Relaxed structures: Fm-3m ErAs(100) on I4/mmm Gd2BiO2(001)

8 cells of ErAs(100) on 9 of Gd2BiO2(001), with [010] along [010]; the film is strained by +1.5% and +1.5% in the plane and −0.2% along its normal. The learned potential PET-MAD placed the film on the substrate, for up to three pairs of terminations. DFT then relaxed up to 6 Å on each side of the interface, with the rest of the substrate held and the rest of the film rigid, and the same atoms of each slab alone.

The interface (40 As, 18 Bi, 40 Er, 36 Gd and 36 O atoms), relaxed in r2SCAN+rVV10:
170
Lattice="11.6463 0 0 0 11.6463 0 0 0 40.32" pbc="T T F"
Bi 3.873 0 7.305
Bi 7.755 0 7.305
Bi 11.637 0 7.305
Bi 3.873 3.882 7.305
Bi 7.755 3.882 7.305
Bi 11.637 3.882 7.305
Bi 3.873 7.764 7.305
Bi 7.755 7.764 7.305
Bi 11.637 7.764 7.305
Gd 1.93 1.942 9.768
Gd 5.812 1.942 9.768
Gd 9.694 1.942 9.768
Gd 1.93 5.824 9.768
Gd 5.812 5.824 9.768
Gd 9.694 5.824 9.768
Gd 1.93 9.706 9.768
Gd 5.812 9.706 9.768
Gd 9.694 9.706 9.768
O 1.932 0.001 10.872
O 5.814 0.001 10.872
O 9.696 0.001 10.872
O 3.873 1.942 10.872
O 7.755 1.942 10.872
O 11.637 1.942 10.872
O 1.932 3.883 10.872
O 5.814 3.883 10.872
O 9.696 3.883 10.872
O 3.873 5.825 10.872
O 7.755 5.825 10.872
O 11.637 5.825 10.872
O 1.932 7.765 10.872
O 5.814 7.765 10.872
O 9.696 7.765 10.872
O 3.873 9.707 10.872
O 7.755 9.707 10.872
O 11.637 9.707 10.872
Gd 3.871 0.003 11.951
Gd 7.753 0.003 11.951
Gd 11.636 0.003 11.951
Gd 3.871 3.885 11.951
Gd 7.753 3.885 11.951
Gd 11.636 3.885 11.951
Gd 3.871 7.767 11.951
Gd 7.753 7.767 11.951
Gd 11.636 7.767 11.951
Bi 1.941 1.941 14.151
Bi 5.823 1.941 14.151
Bi 9.705 1.941 14.151
Bi 1.941 5.823 14.151
Bi 5.823 5.823 14.151
Bi 9.705 5.823 14.151
Bi 1.941 9.705 14.151
Bi 5.823 9.705 14.151
Bi 9.705 9.705 14.151
Gd 3.881 3.916 16.265
Gd 0.028 7.768 16.264
Gd 3.881 7.768 16.283
Gd 7.734 7.768 16.265
Gd 3.881 11.621 16.265
Gd 7.767 0.008 16.352
Gd 11.641 0.008 16.351
Gd 7.767 3.882 16.352
Gd 11.642 3.882 16.352
O 3.881 1.945 17.398
O 9.704 7.768 17.397
O 1.956 0.004 17.492
O 5.806 0.004 17.492
O 1.955 3.886 17.494
O 5.806 3.886 17.493
O -0.001 5.843 17.492
O 3.881 5.828 17.455
O 7.763 5.843 17.494
O 1.94 7.768 17.453
O 5.821 7.768 17.455
O -0.001 9.694 17.492
O 3.881 9.709 17.454
O 7.763 9.694 17.493
O 0.019 1.945 17.567
O 7.742 1.945 17.567
O 9.704 3.907 17.567
O 9.704 11.63 17.567
Gd 2.03 1.944 18.538
Gd 5.731 1.945 18.538
Gd 1.956 5.845 18.548
Gd 5.804 5.845 18.548
Gd 9.705 5.918 18.538
Gd 9.705 9.619 18.538
Gd 1.957 9.692 18.547
Gd 5.804 9.693 18.548
Gd 9.704 1.945 18.588
As 3.875 7.774 20.779
As 3.875 1.951 21.186
As 9.698 7.774 21.186
As 0.938 10.711 21.248
As 0.938 4.839 21.251
As 6.81 4.839 21.254
As 6.81 10.711 21.251
As 9.698 1.952 21.488
Er 3.875 4.817 21.619
Er 0.917 7.774 21.618
Er 6.832 7.774 21.619
Er 3.875 10.732 21.618
Er 0.918 1.952 21.761
Er 6.831 1.952 21.762
Er 9.697 4.818 21.762
Er 9.697 10.731 21.761
Er 3.875 1.951 24.337
Er 0.971 4.87 24.345
As 3.875 4.874 24.31
Er 6.779 4.87 24.346
As 0.974 7.774 24.309
As 6.776 7.774 24.31
Er 9.698 7.774 24.337
Er 0.971 10.679 24.345
As 3.875 10.675 24.31
Er 6.779 10.679 24.345
As 0.971 1.951 24.389
As 6.779 1.951 24.39
Er 9.698 1.951 24.397
As 9.698 4.87 24.39
Er 3.875 7.774 24.376
As 9.698 10.679 24.389
Er 0.963 1.951 27.177
As 3.875 1.951 27.177
Er 6.787 1.951 27.177
As 9.698 1.951 27.177
As 0.963 4.862 27.177
Er 3.875 4.862 27.177
As 6.787 4.862 27.177
Er 9.698 4.862 27.177
Er 0.963 7.774 27.177
As 3.875 7.774 27.177
Er 6.787 7.774 27.177
As 9.698 7.774 27.177
As 0.963 10.686 27.177
Er 3.875 10.686 27.177
As 6.787 10.686 27.177
Er 9.698 10.686 27.177
As 0.962 1.954 30.057
Er 3.875 1.953 30.09
As 6.785 1.954 30.057
Er 9.698 1.953 30.09
Er 0.963 4.865 30.09
As 3.873 4.866 30.057
Er 6.786 4.865 30.09
As 9.696 4.866 30.057
As 0.962 7.777 30.057
Er 3.875 7.777 30.09
As 6.785 7.777 30.057
Er 9.698 7.777 30.09
Er 0.963 10.688 30.09
As 3.873 10.689 30.057
Er 6.786 10.688 30.09
As 9.696 10.689 30.057
Er 0.96 1.955 32.88
Er 6.783 1.955 32.88
Er 3.871 4.867 32.88
Er 9.694 4.867 32.88
Er 0.96 7.778 32.88
Er 6.783 7.778 32.88
Er 3.871 10.69 32.88
Er 9.694 10.69 32.88
As 3.874 1.955 33.023
As 9.697 1.955 33.023
As 0.962 4.867 33.023
As 6.785 4.867 33.023
As 3.874 7.778 33.023
As 9.697 7.778 33.023
As 0.962 10.69 33.023
As 6.785 10.69 33.023

The strained slab of Fm-3m ErAs(100) alone (40 As and 40 Er atoms), relaxed in r2SCAN+rVV10:
80
Lattice="11.6463 0 0 0 11.6463 0 0 0 25.6" pbc="T T F"
As 3.877 1.95 7.041
As 9.7 1.95 7.041
As 0.965 4.861 7.041
As 6.788 4.861 7.041
As 3.877 7.773 7.041
As 9.7 7.773 7.041
As 0.965 10.684 7.041
As 6.788 10.684 7.041
Er 0.965 1.95 7.201
Er 6.788 1.95 7.201
Er 3.876 4.861 7.201
Er 9.699 4.861 7.201
Er 0.965 7.773 7.201
Er 6.788 7.773 7.201
Er 3.876 10.684 7.201
Er 9.699 10.684 7.201
Er 3.877 1.949 9.934
Er 9.7 1.949 9.934
Er 0.965 4.861 9.934
Er 6.788 4.861 9.934
Er 3.877 7.772 9.934
Er 9.7 7.772 9.934
Er 0.965 10.684 9.934
Er 6.788 10.684 9.934
As 0.965 1.95 9.965
As 6.788 1.95 9.965
As 3.877 4.861 9.965
As 9.7 4.861 9.965
As 0.965 7.773 9.965
As 6.788 7.773 9.965
As 3.877 10.684 9.965
As 9.7 10.684 9.965
Er 0.965 1.949 12.8
As 3.877 1.949 12.8
Er 6.788 1.949 12.8
As 9.7 1.949 12.8
As 0.965 4.861 12.8
Er 3.877 4.861 12.8
As 6.788 4.861 12.8
Er 9.7 4.861 12.8
Er 0.965 7.772 12.8
As 3.877 7.772 12.8
Er 6.788 7.772 12.8
As 9.7 7.772 12.8
As 0.965 10.684 12.8
Er 3.877 10.684 12.8
As 6.788 10.684 12.8
Er 9.7 10.684 12.8
As 0.964 1.952 15.681
Er 3.877 1.952 15.713
As 6.787 1.952 15.681
Er 9.7 1.952 15.713
Er 0.965 4.863 15.713
As 3.875 4.864 15.681
Er 6.788 4.863 15.713
As 9.698 4.864 15.681
As 0.964 7.776 15.681
Er 3.877 7.775 15.713
As 6.787 7.776 15.681
Er 9.7 7.775 15.713
Er 0.965 10.686 15.713
As 3.875 10.687 15.681
Er 6.788 10.686 15.713
As 9.698 10.687 15.681
Er 0.962 1.953 18.503
Er 6.785 1.953 18.503
Er 3.873 4.865 18.503
Er 9.696 4.865 18.503
Er 0.962 7.776 18.503
Er 6.785 7.776 18.503
Er 3.873 10.688 18.503
Er 9.696 10.688 18.503
As 3.876 1.954 18.646
As 9.699 1.954 18.646
As 0.964 4.865 18.646
As 6.787 4.865 18.646
As 3.876 7.777 18.646
As 9.699 7.777 18.646
As 0.964 10.688 18.646
As 6.787 10.688 18.646

The interface (40 As, 18 Bi, 40 Er, 36 Gd and 36 O atoms), relaxed in r2SCAN+rVV10:
170
Lattice="11.6463 0 0 0 11.6463 0 0 0 40.32" pbc="T T F"
Gd 1.939 1.944 7.441
Gd 5.821 1.944 7.441
Gd 9.703 1.944 7.441
Gd 1.939 5.826 7.441
Gd 5.821 5.826 7.441
Gd 9.703 5.826 7.441
Gd 1.939 9.709 7.441
Gd 5.821 9.709 7.441
Gd 9.703 9.709 7.441
O 1.94 0.002 8.395
O 5.822 0.002 8.395
O 9.704 0.002 8.395
O 3.88 1.944 8.392
O 7.762 1.944 8.392
O 11.644 1.944 8.392
O 1.94 3.884 8.395
O 5.822 3.884 8.395
O 9.704 3.884 8.395
O 3.88 5.827 8.392
O 7.762 5.827 8.392
O 11.644 5.827 8.392
O 1.94 7.766 8.395
O 5.822 7.766 8.395
O 9.704 7.766 8.395
O 3.88 9.709 8.392
O 7.762 9.709 8.392
O 11.644 9.709 8.392
Gd 3.878 0.002 9.615
Gd 7.761 0.002 9.615
Gd 11.643 0.002 9.615
Gd 3.878 3.884 9.615
Gd 7.761 3.884 9.615
Gd 11.643 3.884 9.615
Gd 3.878 7.766 9.615
Gd 7.761 7.766 9.615
Gd 11.643 7.766 9.615
Bi 1.941 1.941 11.665
Bi 5.823 1.941 11.665
Bi 9.705 1.941 11.665
Bi 1.941 5.823 11.665
Bi 5.823 5.823 11.665
Bi 9.705 5.823 11.665
Bi 1.941 9.705 11.665
Bi 5.823 9.705 11.665
Bi 9.705 9.705 11.665
Gd 3.873 0.004 13.83
Gd 7.807 0.002 13.825
Gd 3.856 3.888 13.817
Gd 7.807 3.886 13.812
Gd 3.9 7.767 13.778
Gd 7.777 7.763 13.822
Gd 11.642 0.03 13.939
Gd 0.004 3.852 13.918
Gd 11.627 7.774 13.886
O 5.842 0.024 14.888
O 7.791 1.948 14.921
O 3.871 1.95 14.948
O 5.83 3.871 14.87
O 3.88 5.841 14.925
O 7.801 5.818 14.941
O 1.966 7.777 14.93
O 5.826 7.76 14.926
O 3.898 9.692 14.936
O 7.789 9.709 14.948
O 1.949 0.009 15.039
O 1.938 3.87 15.035
O 9.723 3.879 15.042
O 11.629 5.815 15.012
O 9.686 7.764 15.011
O 11.633 9.726 15.038
O 9.71 0.001 15.081
O 0.016 1.94 15.183
Gd 5.834 1.96 16.05
Gd 5.848 5.785 16.015
Gd 5.846 9.735 16.031
Gd 1.963 5.861 16.077
Gd 1.986 9.678 16.095
Gd 2.043 1.936 16.179
Gd 9.616 1.959 16.162
Gd 9.676 5.834 16.162
Gd 9.659 9.671 16.162
Bi 0.083 7.832 18.209
Bi 3.893 4.139 18.316
Bi 4.163 11.556 18.311
Bi 7.682 3.739 18.36
Bi 7.318 7.687 18.382
Bi 7.487 0.339 18.466
Bi 4.116 7.693 18.477
Bi 0.42 4.041 18.551
Bi 0.079 11.088 18.558
Er 6.378 1.939 21.246
As 0.47 4.872 21.188
As 3.399 7.78 21.193
As 0.523 10.715 21.24
As 9.309 1.935 21.338
Er 9.115 4.82 21.305
Er 0.411 7.797 21.294
Er 9.154 10.704 21.345
Er 3.524 10.762 21.329
Er 0.517 1.966 21.402
As 3.401 1.956 21.369
Er 3.484 4.787 21.364
As 6.274 4.894 21.422
Er 6.398 7.754 21.416
As 9.263 7.772 21.369
As 6.313 10.609 21.43
As 0.558 7.753 24.132
As 0.521 1.938 24.178
Er 3.446 1.938 24.172
As 6.35 1.934 24.152
Er 9.237 1.941 24.162
Er 0.518 4.838 24.207
Er 6.343 4.838 24.195
As 9.271 4.845 24.152
As 3.4 4.866 24.191
Er 3.458 7.759 24.198
As 6.345 7.757 24.225
Er 9.25 7.756 24.172
Er 0.512 10.676 24.212
As 3.402 10.655 24.169
Er 6.345 10.681 24.198
As 9.272 10.674 24.168
Er 0.524 1.934 27.024
As 3.436 1.934 27.024
Er 6.347 1.934 27.024
As 9.259 1.934 27.024
As 0.524 4.846 27.024
Er 3.436 4.846 27.024
As 6.347 4.846 27.024
Er 9.259 4.846 27.024
Er 0.524 7.758 27.024
As 3.436 7.758 27.024
Er 6.347 7.758 27.024
As 9.259 7.758 27.024
As 0.524 10.669 27.024
Er 3.436 10.669 27.024
As 6.347 10.669 27.024
Er 9.259 10.669 27.024
As 0.522 1.938 29.904
Er 3.435 1.937 29.937
As 6.346 1.938 29.904
Er 9.258 1.937 29.937
Er 0.524 4.848 29.937
As 3.434 4.849 29.904
Er 6.347 4.848 29.937
As 9.257 4.849 29.904
As 0.522 7.761 29.904
Er 3.435 7.76 29.937
As 6.346 7.761 29.904
Er 9.258 7.76 29.937
Er 0.524 10.671 29.937
As 3.434 10.672 29.904
Er 6.347 10.671 29.937
As 9.257 10.672 29.904
Er 0.52 1.938 32.726
Er 6.344 1.938 32.726
Er 3.432 4.85 32.726
Er 9.255 4.85 32.726
Er 0.52 7.762 32.726
Er 6.344 7.762 32.726
Er 3.432 10.673 32.726
Er 9.255 10.673 32.726
As 3.434 1.939 32.87
As 9.258 1.939 32.87
As 0.523 4.85 32.87
As 6.346 4.85 32.87
As 3.434 7.762 32.87
As 9.258 7.762 32.87
As 0.523 10.673 32.87
As 6.346 10.673 32.87
